Relaxed structures: RhTi on amorphous HfO2

The learned potential PET-MAD made the oxide and the electrode by melting and quenching. DFT then relaxed the atoms toward forces of 0.1 eV/Å.

A periodic stack of oxide and electrode (Hf42O84Rh39Ti38), relaxed in r2SCAN:
203
Lattice="10.5 0 0 0 10.5 0 0 0 26.0639" pbc="T T T"
Hf 6.121 4.126 0.012
Hf 4.616 10.302 0.033
Hf 1.306 1.468 0.255
O 7.981 5.326 0.599
Hf 10.479 8.658 0.588
Hf 7.863 1.324 0.694
O 9.805 2.181 0.696
O 5.859 2.224 0.915
O 1.289 10.127 1.157
O 0.028 4.735 1.326
O 9.023 10.039 1.269
O 1.488 7.67 1.604
O 6.907 7.419 1.693
O 6.535 10.354 1.697
O 2.478 5.362 1.837
O 5.779 4.769 1.944
O 3.997 9.51 1.854
O 9.543 7.479 2.028
O 1.383 2.367 2.137
O 7.886 3.013 2.196
Hf 9.918 3.216 2.592
Hf 7.513 5.642 2.646
Hf 8.054 8.842 2.61
Hf 0.818 6.038 2.749
Hf 2.278 9.089 2.829
O 4.092 1.524 2.941
Hf 5.686 2.951 2.889
Hf 5.224 10.357 3.316
O 9.31 5.046 3.503
O 1.537 0.193 3.73
Hf 2.445 2.51 3.783
O 1.175 4.194 3.999
O 6.436 1.474 4.089
O 9.355 1.948 4.067
O 4.152 3.679 4.145
O 6.67 9.226 4.127
O 7.779 6.96 4.223
O 1.328 7.648 4.2
O 9.269 9.431 4.23
O 3.841 9.233 4.424
O 6.825 4.279 4.463
Hf 10.47 0.503 4.867
O 4.668 6.42 5.206
O 1.289 2.06 5.416
Hf 7.671 2.426 5.414
Hf 8.562 5.71 5.602
Hf 4.889 4.566 5.807
Hf 7.835 9.217 5.767
O 9.2 3.712 5.998
O 0.173 5.834 6.012
Hf 4.381 8.113 6.046
O 8.42 0.629 6.075
Hf 0.667 7.792 6.133
Hf 0.791 3.868 6.25
O 5.917 2.808 6.492
O 2.945 4.029 6.534
O 9.029 7.682 6.477
O 0.394 9.828 6.45
O 5.901 9.45 6.554
O 2.532 7.909 6.856
Rh 6.762 5.729 7.778
Ti 0.306 0.004 8.268
Rh 8.029 0.897 8.267
Ti 6.289 2.89 8.324
Ti 3.056 3.153 8.252
Rh 8.787 3.985 8.319
Ti 8.536 7.314 8.407
Ti 6.002 10.015 8.365
Rh 0.692 2.664 8.845
Rh 4.876 7.33 8.752
Ti 2.556 8.289 8.795
Rh 2.475 0.431 9.133
Rh 4.805 4.691 9.27
Rh 0.054 8.304 9.513
Rh 4.686 1.78 9.767
Ti 10.389 5.179 9.85
Ti 8.505 9.812 10.072
Ti 8.805 2.325 10.157
Ti 7.362 5.033 10.172
Rh 2.329 4.501 10.304
Rh 4.447 9.594 10.335
Ti 6.399 7.967 10.431
Rh 0.282 0.486 10.818
Ti 2.291 2.092 11.016
Ti 3.84 6.622 10.959
Rh 8.706 6.975 11.143
Rh 1.315 6.955 11.422
Ti 6.38 0.92 11.501
Ti 2.185 9.419 11.49
Rh 0.078 3.162 11.614
Ti 4.82 3.733 11.685
Rh 7.303 3.392 12.114
Rh 6.098 6.197 12.297
Ti 10.086 8.913 12.278
Rh 3.989 0.909 12.481
Rh 7.383 8.986 12.478
Rh 8.783 0.811 12.579
Ti 2.099 4.724 12.736
Ti 9.179 5.045 12.699
Ti 4.808 9.024 12.759
Rh 3.312 6.938 13.443
Ti 0.91 1.067 13.461
Ti 0.68 6.875 13.921
Rh 3.257 3.049 14.004
Rh 8.799 7.226 13.989
Ti 5.83 2.557 14.109
Rh 1.871 9.278 14.051
Rh 0.283 3.84 14.234
Rh 6.244 0.198 14.258
Ti 8.831 2.328 14.544
Rh 7.067 4.944 14.598
Ti 6.426 7.612 14.6
Ti 4.563 5.303 14.768
Ti 8.852 9.789 14.794
Ti 3.681 0.636 15.07
Rh 4.359 8.669 15.338
Ti 9.374 5.262 15.826
Rh 1.123 1.94 16.007
Ti 1.962 4.324 15.971
Ti 2.47 7.215 16.041
Rh 10.387 7.709 16.205
Ti 1.183 10.017 16.33
Rh 4.832 3.303 16.351
Rh 9.159 0.811 16.644
Rh 7.744 3.232 16.631
Rh 7.648 7.003 16.65
Rh 6.714 9.481 16.582
Ti 6.247 1.232 16.778
Ti 6.456 5.096 17.449
Rh 3.622 5.547 17.429
Rh 3.946 10.36 17.41
Ti 4.937 7.573 17.503
Ti 3.029 2.065 17.588
Rh 0.751 5.523 17.636
Ti 8.982 9.007 17.628
Ti 10.07 3.247 17.732
Rh 1.916 8.376 18.025
O 6.881 5.185 19.264
O 5.134 7.383 19.441
O 2.679 2.013 19.489
O 8.831 8.601 19.546
O 9.603 3.455 19.603
Hf 7.192 7.33 19.732
Hf 2.002 0.101 19.929
O 7.431 1.315 19.887
Hf 7.524 3.363 19.92
O 9.997 6.287 20.171
O 2.31 8.514 20.218
O 0.017 10.216 20.195
O 5.365 2.857 20.265
Hf 0.278 8.067 20.279
O 4.052 10.273 20.263
Hf 0.604 4.691 20.407
O 6.522 9.302 20.476
O 2.751 5.033 20.666
Hf 5.624 0.875 20.865
Hf 8.52 10.318 20.916
Hf 3.448 3.141 21.031
Hf 4.374 8.438 21.001
O 1.284 2.98 21.423
O 7.574 6.533 21.432
O 7.63 3.772 21.888
O 1.823 0.319 22.012
O 9.322 1.353 22.07
O 4.248 1.66 22.246
O 0.468 8.285 22.319
O 6.927 0.786 22.382
O 0.788 5.665 22.408
O 4.896 6.236 22.423
O 8.51 9.211 22.521
Hf 2.775 5.747 22.64
O 3.068 7.884 22.59
O 5.205 9.17 22.722
Hf 0.519 1.829 22.833
Hf 6.812 5.545 22.908
O 3.251 3.823 23.032
Hf 7.869 2.328 23.493
Hf 1.847 9.377 23.509
Hf 10.135 6.991 23.741
O 6.828 7.529 23.718
Hf 6.998 9.662 23.731
O 9.756 3.082 23.831
O 6.033 3.488 23.874
O 8.535 5.614 24.131
Hf 4.679 7.621 24.123
Hf 4.306 2.404 24.198
O 0.925 0.583 24.444
O 5.525 0.793 24.598
O 3.133 6.26 24.62
O 8.068 0.63 24.822
O 0.856 8.285 24.827
O 3.45 9.198 24.862
O 0.47 5.767 25.098
O 5.785 5.914 25.104
O 8.969 8.081 25.24
O 1.31 3.332 25.433
O 7.828 3.09 25.465
O 5.928 8.775 25.507
Hf 9.685 4.223 25.552
O 3.262 1.321 25.73
O 4.079 3.879 25.711
Hf 7.341 7.087 25.759
Hf 2.356 4.971 26.001

A periodic stack of oxide and electrode (Hf42O84Rh39Ti38), relaxed in r2SCAN:
203
Lattice="10.5 0 0 0 10.5 0 0 0 25.826" pbc="T T T"
O 9.593 10.476 0.017
O 6.763 0.495 0.081
Hf 2.591 1.784 0.076
O 1.194 5.864 0.147
O 6.308 4.614 0.235
O 4.296 2.939 0.558
O 4.055 8.291 0.817
Hf 6.508 2.528 0.88
O 3.728 5.538 1.015
O 9.357 5.192 1.067
Hf 5.569 6.647 1.118
O 9.435 8.014 1.134
Hf 5.224 10.03 1.09
O 6.693 8.599 1.216
O 1.546 8.12 1.31
O 2.141 0.232 1.554
Hf 10.047 3.307 1.648
Hf 0.098 9.717 1.629
O 2.044 2.822 1.823
Hf 0.291 6.417 2.03
O 5.607 1.242 2.21
O 10.389 1.337 2.324
O 7.088 6.226 2.342
Hf 3.72 3.996 2.369
O 8.115 2.73 2.48
O 5.709 3.764 2.526
O 8.799 9.904 2.682
Hf 7.968 7.965 2.766
O 0.341 4.551 2.934
O 4.646 7.125 2.939
Hf 2.979 8.519 2.958
O 4.736 9.623 2.992
Hf 1.807 1.276 3.362
O 1.89 6.73 3.414
O 0.915 9.423 3.564
O 9.648 7.241 3.665
O 3.494 2.382 3.86
Hf 8.965 1.018 3.956
Hf 7.021 3.709 4.061
Hf 5.039 0.814 4.155
O 3.939 4.983 4.203
O 6.819 8.187 4.401
O 3.021 10.44 4.356
O 7.031 0.521 4.507
O 0.395 1.658 4.76
Hf 5.235 6.842 4.819
O 8.605 2.831 5.034
O 5.659 2.721 5.076
O 6.707 5.386 5.11
O 3.464 7.953 5.186
Hf 10.421 8.469 5.214
Hf 2.289 6.053 5.298
O 9.129 10.048 5.361
O 1.804 4.103 5.662
Hf 3.895 3.456 5.832
Hf 10.461 3.252 5.967
Hf 7.258 9.496 6.026
O 0.862 6.999 6.131
O 5.205 10.331 6.132
O 3.116 1.587 6.443
Hf 3.04 9.876 6.374
O 4.009 5.532 6.541
O 1.033 9.696 6.509
O 9.369 4.926 6.572
O 8.796 7.851 6.57
Hf 7.725 6.136 6.722
O 6.089 7.65 6.651
Ti 5.384 0.492 8.063
Ti 0.399 10.401 8.242
Ti 2.652 1.914 8.291
Ti 4.493 5.343 8.44
Ti 8.037 1.958 8.46
Rh 0.083 2.342 8.473
Rh 5.176 2.869 8.537
Ti 9.711 4.832 8.498
Ti 5.841 8.027 8.553
Ti 9.114 8.017 8.665
Rh 7.653 10.043 8.764
Rh 3.281 9.978 8.957
Rh 7.023 5.752 9.154
Rh 1.222 5.8 9.415
Rh 3.531 7.366 9.558
Rh 1.082 8.456 9.682
Rh 3.09 3.783 10.014
Rh 8.514 3.735 10.217
Rh 6.695 1.514 10.471
Rh 1.596 0.947 10.633
Rh 7.728 7.951 10.574
Rh 9.329 1.121 10.725
Rh 5.382 9.5 10.68
Ti 4.139 1.179 10.798
Ti 0.515 3.503 10.766
Ti 5.79 3.844 10.877
Ti 9.84 6.303 11.099
Ti 5.217 6.951 11.194
Ti 10.09 9.362 11.23
Ti 2.369 5.927 11.614
Ti 2.69 9.048 11.747
Rh 7.467 5.634 11.984
Ti 7.388 10.143 12.117
Ti 8.275 2.714 12.507
Ti 2.974 3.213 12.486
Ti 0.532 1.557 12.891
Rh 5.497 1.962 12.87
Rh 4.751 4.782 12.933
Rh 0.571 4.185 13.028
Rh 8.786 8.029 13.092
Rh 2.973 0.744 13.304
Rh 0.917 6.91 13.285
Rh 3.869 7.33 13.366
Ti 4.884 9.697 13.411
Rh 0.771 9.514 13.473
Rh 9.048 0.488 13.817
Ti 6.45 7.005 13.841
Ti 9.069 5.555 13.906
Rh 7.043 3.954 14.233
Ti 2.668 5.226 14.677
Ti 6.886 1.334 14.822
Ti 4.354 2.776 14.958
Rh 6.854 9.256 14.981
Rh 1.745 2.832 15.107
Ti 2.328 8.167 15.132
Ti 9.595 2.875 15.23
Ti 9.426 8.628 15.428
Ti 1.376 0.347 15.473
Rh 0.362 5.371 15.634
Rh 5.154 5.63 15.558
Rh 7.882 6.385 15.912
Rh 4.084 10.256 15.92
Ti 5.19 7.84 16.331
Rh 8.448 0.559 16.56
Ti 6.919 4.082 16.651
Rh 2.844 6.582 16.963
Rh 5.739 1.978 17.133
Rh 3.729 3.912 17.074
Rh 0.304 1.707 17.187
Ti 3.142 1.587 17.386
Ti 0.433 7.024 17.441
Rh 0.324 9.444 17.354
Ti 1.311 3.999 17.559
Rh 7.789 8.567 17.594
Ti 2.704 9.228 17.805
Ti 6.01 10.207 17.757
O 7.648 4.138 18.43
Ti 9.061 10.45 18.819
O 10.265 6.137 18.988
O 2.844 0.604 19.098
Hf 8.209 5.811 19.281
O 7.076 7.413 19.343
O 5.203 9.731 19.52
O 1.248 3.689 19.6
Hf 1.07 1.663 19.676
Hf 6.127 3.311 19.663
O 9.709 1.223 20.22
O 4.43 2.585 20.583
Hf 0.801 5.442 20.641
O 6.801 4.957 20.657
Hf 6.526 8.674 20.74
O 8.461 9.538 20.723
Hf 4.137 0.505 20.794
O 9.289 5.224 21.043
O 2.824 5.629 21.037
O 7.334 2.525 21.086
O 2.832 9.33 21.311
O 2.152 1.581 21.488
O 0.77 7.295 21.64
Hf 8.339 0.887 21.745
O 6.239 0.135 21.789
Hf 3.062 3.628 21.868
O 4.987 7.681 21.953
Hf 2.909 7.419 22.144
O 7.675 7.586 22.133
Hf 8.104 4.166 22.201
Hf 9.64 8.377 22.21
O 1.099 4.182 22.282
O 0.014 10.179 22.389
O 4.6 4.368 22.706
O 9.211 2.464 22.827
O 3.988 0.651 22.868
Hf 1.983 10.415 22.946
O 6.936 5.101 23.533
Hf 6.229 7.097 23.515
O 8.085 0.342 23.723
O 2.359 6.118 23.73
Hf 5.755 0.553 23.925
O 9.53 4.922 23.865
O 2.483 8.62 23.887
O 9.39 8.273 24.093
O 2.786 3.366 24.272
Hf 1.024 4.636 24.294
O 6.224 9.015 24.284
O 5.932 2.517 24.434
O 1.263 0.966 24.504
Hf 9.668 1.583 24.619
Hf 4.744 4.203 24.659
O 4.734 6.448 24.775
Hf 8.163 5.121 25.338
O 7.386 6.976 25.3
O 4.132 0.463 25.43
Hf 8.089 9.091 25.371
Hf 2.709 7.18 25.504
O 0.462 3.038 25.592
O 8.441 2.868 25.729

A periodic stack of oxide and electrode (Hf42O84Rh39Ti38), relaxed in r2SCAN:
203
Lattice="10.5 0 0 0 10.5 0 0 0 25.6476" pbc="T T T"
O 5.098 3.599 0.06
O 0.537 9.269 0.236
O 2.666 4.436 0.253
O 2.826 7.48 0.45
O 9.273 0.604 0.53
Hf 0.618 4.186 0.476
O 9.176 7.456 0.54
Hf 4.393 5.577 0.601
O 7.237 9.322 0.568
Hf 0.971 0.731 0.683
O 6.594 5.496 0.651
Hf 7.599 3.819 0.976
Hf 0.836 7.431 1.122
Hf 7.151 7.42 1.14
Hf 3.619 2.66 1.212
O 5.228 1.056 1.262
O 5.149 7.266 1.686
O 1.596 2.778 1.836
Hf 3.879 8.916 1.796
O 9.497 3.192 1.974
O 2.305 10.191 1.951
O 0.361 5.599 2.168
O 4.244 4.403 2.291
Hf 8.81 1.148 2.427
O 7.159 2.417 2.496
O 0.284 0.797 2.695
O 10.476 8.195 2.918
O 7.747 7.585 3.028
O 2.493 7.823 3.035
O 3.874 2.023 3.184
O 7.647 5.128 3.209
Hf 5.674 1.028 3.339
O 7.544 10.39 3.285
O 4.71 9.703 3.416
Hf 0.562 3.123 3.664
Hf 9.628 6.441 3.672
Hf 1.157 9.732 3.75
O 2.138 4.39 4.187
O 9.176 2.005 4.309
Hf 4.081 3.764 4.251
Hf 7.877 3.555 4.486
Hf 2.555 6.446 4.492
O 5.927 2.888 4.617
O 9.826 4.513 4.643
O 4.639 5.711 4.586
Hf 6.599 6.391 4.608
Hf 8.036 9.134 4.88
O 9.977 9.999 4.885
O 0.669 6.638 5.062
O 6.158 8.259 5.129
O 1 1.977 5.213
O 2.532 10.238 5.184
O 5.92 0.454 5.316
O 8.566 7.221 5.262
Hf 4.513 9.408 5.681
O 3.271 7.747 5.768
O 7.251 4.97 5.869
O 3.78 2.731 6.011
Hf 9.502 1.189 6.251
O 7.81 2.504 6.401
Hf 2.366 1.345 6.629
Ti 0.086 5.442 6.65
Hf 5.662 2.021 6.654
O 8.182 10.123 6.659
O 4.194 0.447 7.044
O 0.548 0.693 7.473
Ti 8.036 4.165 7.627
Ti 3.208 7.218 7.634
Rh 2 4.747 7.871
Rh 9.294 6.361 8.379
Rh 5.254 8.434 8.387
Ti 7.46 9.673 8.431
Ti 0.484 2.691 8.631
Rh 3.931 3.042 8.737
Ti 4.456 0.166 8.957
Rh 6.299 4.176 9.058
Rh 6.502 1.482 9.157
Ti 0.595 10.154 9.239
Rh 4.076 5.718 9.302
Ti 1.084 6.511 9.41
Rh 2.783 8.673 9.484
Ti 6.348 6.854 9.765
Rh 10.262 4.405 9.898
Rh 2.392 1.183 9.988
Rh 9.006 0.763 10.154
Rh 8.568 8.359 10.171
Ti 2.475 4.021 10.615
Ti 8.033 3.076 10.659
Rh 8.07 5.667 10.838
Ti 4.841 2.436 10.954
Rh 5.044 8.993 11.104
Rh 0.824 8.181 11.228
Ti 6.863 0.023 11.281
Ti 0.455 1.859 11.411
Rh 5.481 4.893 11.56
Ti 3.631 6.835 11.676
Ti 2.588 9.898 11.789
Rh 1.436 5.622 12.093
Ti 9.556 9.667 12.055
Rh 9.827 3.922 12.419
Ti 6.934 7.742 12.525
Rh 2.925 1.88 12.653
Rh 9.459 7.039 12.732
Rh 6.276 2.453 13.05
Ti 7.532 4.781 13.237
Ti 5.03 0.307 13.326
Ti 8.732 1.815 13.263
Ti 3.92 4.249 13.33
Rh 0.468 0.208 13.704
Rh 3.981 8.541 13.687
Ti 1.47 8.021 13.773
Rh 5.479 6.311 14.129
Rh 7.435 10.264 14.088
Ti 1.153 2.649 14.251
Ti 0.025 5.468 14.291
Rh 2.675 6.092 14.679
Ti 9.218 8.497 14.705
Ti 2.671 0.015 14.9
Rh 9.188 3.473 15.112
Rh 4.114 2.434 15.17
Rh 8.228 6.304 15.315
Ti 6.364 8.248 15.288
Rh 6.276 4.162 15.387
Ti 6.717 1.825 15.625
Rh 5.098 10.229 15.84
Ti 9.701 0.758 15.982
Ti 3.605 7.812 16.101
Rh 0.774 9.069 16.099
Rh 1.539 4.25 16.182
Rh 1.598 1.568 16.443
Ti 4.023 4.793 16.539
Ti 0.495 6.696 16.708
Rh 7.558 10.156 17.032
Rh 6.103 6.453 17.062
Ti 8.28 4.62 17.185
Ti 4.268 1.499 17.415
Ti 8.328 7.888 17.416
Rh 2.993 9.863 17.539
Rh 9.985 2.821 17.554
Rh 6.295 3.398 17.943
Ti 5.458 8.854 18.189
Ti 8.039 1.794 18.271
O 3.66 4.904 18.566
O 0.972 6.569 18.608
O 1.283 0.01 18.704
Hf 1.713 4.658 18.783
O 3.901 2.023 19.249
O 9.137 8.153 19.171
Hf 0.733 8.631 19.258
Hf 5.259 5.766 19.533
O 1.077 2.812 19.592
O 4.709 7.774 19.72
Hf 2.227 1.143 20.012
O 7.778 1.299 20.104
O 6.02 3.693 20.062
Hf 8.108 9.734 20.177
O 5.879 10.031 20.155
Hf 5.657 1.652 20.391
O 9.468 4.558 20.414
Hf 9.067 6.605 20.594
O 7.036 5.872 20.69
O 2.185 9.342 20.769
O 10.053 9.93 20.842
O 1.982 4.873 20.856
O 0.284 7.496 21.061
Hf 4.216 9.164 21.057
O 3.951 0.76 21.438
Hf 7.637 3.977 21.446
O 7.692 8.146 21.426
Hf 0.459 3.534 21.561
O 4.583 5.915 21.571
O 1.527 1.759 21.93
O 6.484 2.334 22.134
Hf 0.711 9.081 22.389
O 9.177 2.867 22.47
O 8.744 5.793 22.473
Hf 2.863 5.355 22.613
Hf 6.42 6.795 22.564
O 5.022 8.415 22.738
O 2.215 7.282 22.939
O 3.715 3.385 23.091
O 6.589 4.739 23.067
O 1.082 4.439 23.183
Hf 2.983 1.342 23.337
O 2.519 9.825 23.407
O 9.966 8.057 23.626
O 10.285 0.101 23.692
Hf 5.577 3.169 23.779
O 4.937 1.181 23.935
O 7.743 0.085 24.024
Hf 9.106 1.71 24.101
Hf 3.514 8.125 24.202
O 4.387 6.224 24.26
Hf 9.27 6.251 24.322
O 7.408 7.258 24.356
Hf 9.068 9.297 24.986
O 0.218 2.405 25.148
O 7.317 2.408 25.114
Hf 6.074 0.231 25.276
O 0.62 6.091 25.268
O 2.664 1.448 25.378
O 9.05 4.526 25.418
O 4.585 9.347 25.512

A periodic stack of oxide and electrode (Hf42O84Rh39Ti38), relaxed in r2SCAN:
203
Lattice="10.5 0 0 0 10.5 0 0 0 25.3568" pbc="T T T"
Hf 0.782 1.689 0.075
Hf 5.619 1.739 0.094
Hf 8.384 4.787 0.299
Hf 3.414 9.493 0.324
Hf 5.797 7.046 0.389
Hf 8.817 9.499 0.354
O 4.645 3.342 0.802
O 7.045 8.757 0.892
O 1.995 0.389 1.009
O 1.679 5.479 1.037
O 9.984 7.99 1.105
O 7.071 0.919 1.331
O 2.115 8.147 1.267
O 4.54 0.487 1.408
O 4.265 5.81 1.356
O 7.144 5.963 1.462
O 7.689 3.457 1.839
O 4.652 8.322 1.754
O 10.419 2.381 1.912
O 9.646 4.997 1.96
O 2.441 2.811 2.192
O 9.239 10.202 2.191
Hf 6.085 9.877 2.543
Hf 0.892 4.16 2.56
Hf 3.117 7.004 2.588
Hf 8.531 1.826 2.701
Hf 4.233 3.894 2.672
Hf 2.833 0.863 2.992
Hf 10.383 8.526 3.014
Hf 7.863 5.188 3.264
O 2.723 5.1 3.371
O 9.013 6.948 3.545
O 1.321 9.971 3.453
O 5.689 4.886 3.634
O 1.288 7.133 3.699
O 4.499 2.308 3.844
O 4.25 10.005 3.773
O 6.934 1.05 3.9
O 6.978 8.961 4.049
O 8.561 3.519 4.266
O 3.925 7.199 4.478
O 9.534 1.173 4.633
O 2.103 1.533 4.738
O 0.856 4.031 4.728
O 9.668 9.099 4.859
O 7.258 5.986 5.152
Hf 1.716 5.865 5.254
Hf 0.78 0.06 5.409
Hf 7.893 10.306 5.398
Hf 5.702 1.958 5.467
Hf 5.25 5.677 5.495
Hf 8.675 7.296 5.51
Hf 4.286 9.029 5.597
O 3.38 4.739 5.816
O 10.264 6.112 5.92
Hf 9.431 2.78 5.973
O 2.39 9.404 5.993
O 5.737 10.482 6.019
Hf 2.429 2.964 6.265
O 5.93 3.885 6.338
O 7.63 1.726 6.41
O 5.215 7.416 6.572
O 7.671 8.65 6.641
O 4.039 1.839 6.678
O 0.696 1.898 6.719
Rh 1.245 8.199 7.497
Ti 10.322 6.003 7.824
Rh 10.048 10.466 7.795
Ti 6.443 4.136 8.188
Ti 8.485 8.809 8.333
Ti 8.032 1.331 8.442
Ti 5.68 7.651 8.397
Ti 4.499 1.195 8.509
Rh 1.456 4.277 8.611
Ti 0.512 1.972 8.864
Rh 8.95 3.586 8.912
Rh 7.975 6.226 8.953
Ti 2.505 6.601 9.011
Rh 3.941 3.605 9.178
Rh 3.893 9.22 9.278
Ti 1.402 9.508 9.51
Rh 6.528 9.927 9.722
Rh 5.32 5.741 9.831
Rh 6.328 2.254 9.925
Rh 10.264 7.575 9.854
Rh 2.73 1.221 10.195
Ti 0.036 4.986 10.505
Rh 9.379 10.254 10.455
Ti 7.455 7.916 10.854
Ti 7.394 4.846 11.029
Rh 2.829 5.521 11.166
Ti 4.349 7.647 11.166
Ti 4.711 0.531 11.457
Ti 9.356 2.606 11.454
Ti 4.339 3.297 11.492
Rh 1.313 2.936 11.577
Ti 1.156 7.506 11.748
Ti 0.647 0.39 11.896
Ti 7.552 0.385 11.904
Rh 2.78 9.459 11.888
Rh 9.013 6.318 12.133
Rh 6.908 2.949 12.519
Rh 5.259 5.445 12.597
Rh 5.783 9.086 12.69
Rh 0.856 5.153 13.016
Rh 8.767 8.91 12.978
Rh 3.179 3.859 13.673
Ti 6.836 6.831 13.702
Ti 3.032 6.548 13.781
Rh 5.002 1.268 13.95
Ti 8.751 4.571 13.897
Rh 1.161 8.993 13.934
Ti 2.501 1.524 13.98
Rh 0.05 2.339 13.993
Ti 3.728 9.467 14.342
Ti 8.035 1.94 14.355
Ti 10.219 7.007 14.383
Ti 9.969 10.465 14.559
Ti 5.697 3.779 14.662
Ti 6.804 10.002 14.762
Ti 1.225 4.332 15.364
Rh 5.275 8.023 15.445
Rh 4.29 5.466 15.717
Rh 8.181 7.998 15.755
Rh 7.192 5.459 15.94
Rh 1.903 7.101 15.922
Rh 3.598 2.72 16.224
Rh 8.967 3.319 16.175
Rh 2.025 10.062 16.306
Rh 6.449 1.956 16.375
Rh 9.863 5.841 16.378
Rh 8.717 0.315 16.545
Ti 0.846 1.553 16.802
Ti 10.428 8.63 16.82
Ti 4.599 0.463 16.941
Ti 3.561 8.347 17.375
Ti 6.734 8.965 17.436
Ti 5.714 4.238 17.708
Rh 0.724 3.903 17.762
Ti 2.543 5.304 17.776
Rh 5.507 6.753 17.848
Ti 8.294 2.212 18.158
O 0.122 8.314 18.667
O 1.331 1.506 18.84
Hf 3.146 2.449 18.873
O 4.607 0.884 18.974
O 3.96 4.339 18.993
O 6.89 3.664 19.314
O 3.126 8.842 19.281
Hf 1.301 9.899 19.29
O 7.08 9.104 19.393
O 8.895 5.879 19.516
O 9.655 3.037 19.59
O 2.073 6.173 19.6
O 7.649 1.183 19.681
Hf 7.187 7.089 19.885
Hf 4.951 9.428 19.9
O 9.985 0.056 20.002
Hf 4.112 6.19 20.102
Hf 0.198 6.885 20.126
Hf 5.965 2.078 20.399
Hf 8.387 4.26 20.637
Hf 0.09 1.845 20.938
O 5.413 7.651 20.892
Hf 8.251 10.035 20.912
O 4.012 2.284 21.009
O 8.908 8.035 20.972
O 1.794 0.609 21.098
O 1.129 8.454 21.097
O 6.128 0.17 21.286
O 4.782 5.062 21.504
O 7.398 5.796 21.698
O 6.917 3.066 21.916
O 1.472 3.195 21.906
O 10.238 5.918 21.921
O 3.892 9.6 21.951
O 9.148 0.892 22.16
O 9.45 3.381 22.19
Hf 1.985 9.585 22.469
Hf 3.007 2.164 22.78
O 7.422 8.878 22.829
Hf 5.972 4.775 23.022
Hf 8.694 7.176 22.962
Hf 5.631 9.845 23.141
Hf 0.466 4.457 23.3
O 1.556 0.817 23.621
Hf 8.416 2.115 23.604
O 4.357 3.439 23.609
O 1.942 5.797 23.853
O 6.81 0.854 23.969
O 9.871 8.42 24.042
O 4.247 0.693 24.178
O 2.143 8.623 24.229
O 4.814 5.888 24.292
O 7.309 6.245 24.264
O 1.92 3.21 24.527
O 7.095 3.497 24.533
O 9.836 5.85 24.482
O 4.941 8.602 24.558
O 9.809 3.298 24.674
O 9.489 0.794 24.927
Hf 3.323 4.755 25.041
Hf 0.895 7.209 25.134
